Relaxed structures: Cs2Ag2HfSe4

In Cs2Ag2HfSe4, a fraction x of the Se atoms was replaced by S. Every composition used one cell of 9 atoms with 4 of these sites, and the atoms and the lattice relaxed.

Cs2Ag2HfSe4 (C222), relaxed in rev-vdW-DF2 (CP2K):
{"group": "C222", "cell": {"a": 6.364, "b": 14.216, "c": 6.341}, "sites": [["Ag", "2a", 0, 0, 0], ["Ag", "2c", 0, 0.5, 0.5], ["Cs", "4k", 0.25, 0.25, 0.269], ["Hf", "2b", 0, 0.5, 0], ["Se", "8l", 0.2282, 0.3936, 0.7736]]}

Cs2Ag2HfSe3S (P1), relaxed in PBEsol (our DFT code):
9
Lattice="3.0918 -7.0577 -0.0066 3.0806 7.0529 -0.0307 -0.0373 -0.0105 6.157" pbc="T T T"
Se 1.639 -1.504 1.41
Se 4.547 1.456 1.414
Cs 1.559 3.559 1.63
Ag 3.108 -0.033 3.07
Cs 1.533 -3.525 4.514
Se 1.604 1.465 4.695
S 4.414 -1.424 4.765
Hf 3.048 -0.023 6.134
Ag 3.028 7.006 6.07

Cs2Ag2HfSe2S2 (C2), relaxed in PBEsol (our DFT code):
{"group": "C2", "cell": {"a": 14.003, "b": 6.136, "c": 6.113, "beta": 90.57}, "sites": [["Ag", "2a", 0, 0.0044, 0], ["Ag", "2b", 0, 0.4857, 0.5], ["Cs", "4c", 0.2486, 0.2446, 0.732], ["Hf", "2a", 0, 0.4999, 0], ["S", "4c", 0.0995, 0.2749, 0.2254], ["Se", "4c", 0.1061, 0.7355, 0.7662]]}

Cs2Ag2HfSe2S2 (C2), relaxed in r2SCAN (our DFT code):
{"group": "C2", "cell": {"a": 14.274, "b": 6.258, "c": 6.228, "beta": 90.56}, "sites": [["Ag", "2a", 0, 0.004, 0], ["Ag", "2b", 0, 0.4863, 0.5], ["Cs", "4c", 0.2481, 0.2433, 0.7301], ["Hf", "2a", 0, 0.5002, 0], ["S", "4c", 0.0982, 0.2797, 0.2212], ["Se", "4c", 0.1048, 0.7318, 0.7703]]}

Cs2Ag2HfSe2S2 (C2), relaxed in rev-vdW-DF2 (CP2K):
{"group": "C2", "cell": {"a": 13.972, "b": 6.275, "c": 6.242, "beta": 90.82}, "sites": [["Ag", "2a", 0, 0.0046, 0], ["Ag", "2b", 0, 0.4818, 0.5], ["Cs", "4c", 0.2486, 0.2456, 0.728], ["Hf", "2a", 0, 0.4999, 0], ["S", "4c", 0.1017, 0.2801, 0.2197], ["Se", "4c", 0.108, 0.7312, 0.7711]]}

Cs2Ag2HfSeS3 (P1), relaxed in PBEsol (our DFT code):
9
Lattice="3.043 -6.9399 0.0385 3.0441 6.9403 -0.0031 0.0353 -0.018 6.0723" pbc="T T T"
S 4.426 1.408 1.379
Se 1.584 -1.463 1.45
Cs 1.526 3.436 1.641
Ag 3.108 0.019 3.06
Cs 1.582 -3.526 4.472
S 4.458 -1.394 4.71
S 1.713 1.408 4.715
Ag 3.067 -6.922 6.05
Hf 3.079 -0.004 6.084

Cs2Ag2HfSeS3 (P1), relaxed in r2SCAN (our DFT code):
9
Lattice="3.1016 -7.0712 0.0372 3.1054 7.0729 -0.0026 0.0345 -0.0172 6.1868" pbc="T T T"
S 4.488 1.417 1.379
Se 1.638 -1.469 1.454
Cs 1.561 3.507 1.682
Ag 3.169 0.017 3.115
Cs 1.611 -3.591 4.545
S 4.515 -1.405 4.826
S 1.771 1.42 4.829
Ag 3.126 -7.054 6.157
Hf 3.138 -0.002 6.198

Cs2Ag2HfS4 (C222), relaxed in rev-vdW-DF2 (CP2K):
{"group": "C222", "cell": {"a": 6.171, "b": 13.696, "c": 6.148}, "sites": [["Ag", "2a", 0, 0, 0], ["Ag", "2c", 0, 0.5, 0.5], ["Cs", "4k", 0.25, 0.25, 0.2746], ["Hf", "2b", 0, 0.5, 0], ["S", "8l", 0.2234, 0.3961, 0.7783]]}
